Triclinic Al3NiTe4Br4 from first principles

Al3NiTe4Br4 was modelled from RhTeBr (C2/m; itself a constructed crystal) by replacing Rh by Ni, then replacing 75% of the Ni by Al in an ordered pattern.

How was it computed?
VASP relaxed the cell in rev-vdW-DF2, with PBE PAW potentials (Al, Ni, Br, Te), a 450 eV cutoff, Gaussian smearing of 0.1 eV. That geometry also served for r2SCAN+D3(BJ) (VASP).

Computing times, on virtual CPUs of a shared Intel Xeon server
Method | k-points | One run
rev-vdW-DF2 (VASP) | 6×6×5 | not given
r2SCAN+D3(BJ) (VASP) | 6×6×5 | not given
HSE06+D3(BJ) (VASP) | 3×3×3 | not given
PBEsol+DMFT (w2dynamics) | 6×6×4 | 22 min on 8 CPUs
One run is the wall time to compute the 12-atom cell from scratch, at fixed geometry with those k-points, plus any analysis of its bands, orbitals and charges, which differs between methods. DMFT's k-points and times are for primitive cells, which can have fewer atoms, and one run covers its bands and all the iterations of its loop.

Spin-orbit coupling is left out of the properties listed below, though the crystal holds Te. The formation energy's elemental references include the Br2 molecule. The spins were started parallel, and another order may lie lower.

What does the calculation predict?
Property | rev-vdW-DF2 | r2SCAN+D3(BJ)
Band gap (eV) | 0.00 | 0.20
Formation energy (eV/atom) | −0.678 | n/a
Spin moment per atom (μB) | 0.07 | 0.08
Volume per atom (Å³) | 27.35 | n/a

It has no band gap in rev-vdW-DF2, and the states at the Fermi level are mainly Ni d and Te p. Dynamical mean-field theory (PBEsol+DMFT in w2dynamics; U = 8.9 eV and J = 0.93 eV on Ni d; a static U of 3 eV on Br p and 2 eV on Te p) describes the paramagnet at 600 K. Such results depend on U and J, and some true Mott insulators stay metals. The paramagnet is a metal whose quasiparticles are damped, so its mass enhancement is rough. It has a mass enhancement of 2.2 and no large unscreened d moment.

Where are the atoms?
data_Al3NiTe4Br4
_symmetry_space_group_name_H-M 'P1'
_symmetry_Int_Tables_number 1
_cell_length_a 7.181
_cell_length_b 7.45
_cell_length_c 7.931
_cell_angle_alpha 100.24
_cell_angle_beta 107.24
_cell_angle_gamma 118.75
loop_
_atom_site_label
_atom_site_fract_x
_atom_site_fract_y
_atom_site_fract_z
Br1 0.1997 0.4799 0.1581
Br2 0.1927 0.4592 0.6401
Br3 0.8019 0.5406 0.3595
Br4 0.8039 0.5278 0.84
Al1 0.7679 0.2218 0.9531
Al2 0.744 0.2197 0.4651
Al3 0.2535 0.7906 0.5454
Ni1 0.2514 0.7817 0.0362
Te1 0.3039 0.0459 0.8668
Te2 0.2684 0.0346 0.3285
Te3 0.7197 0.9456 0.6551
Te4 0.6932 0.9526 0.1521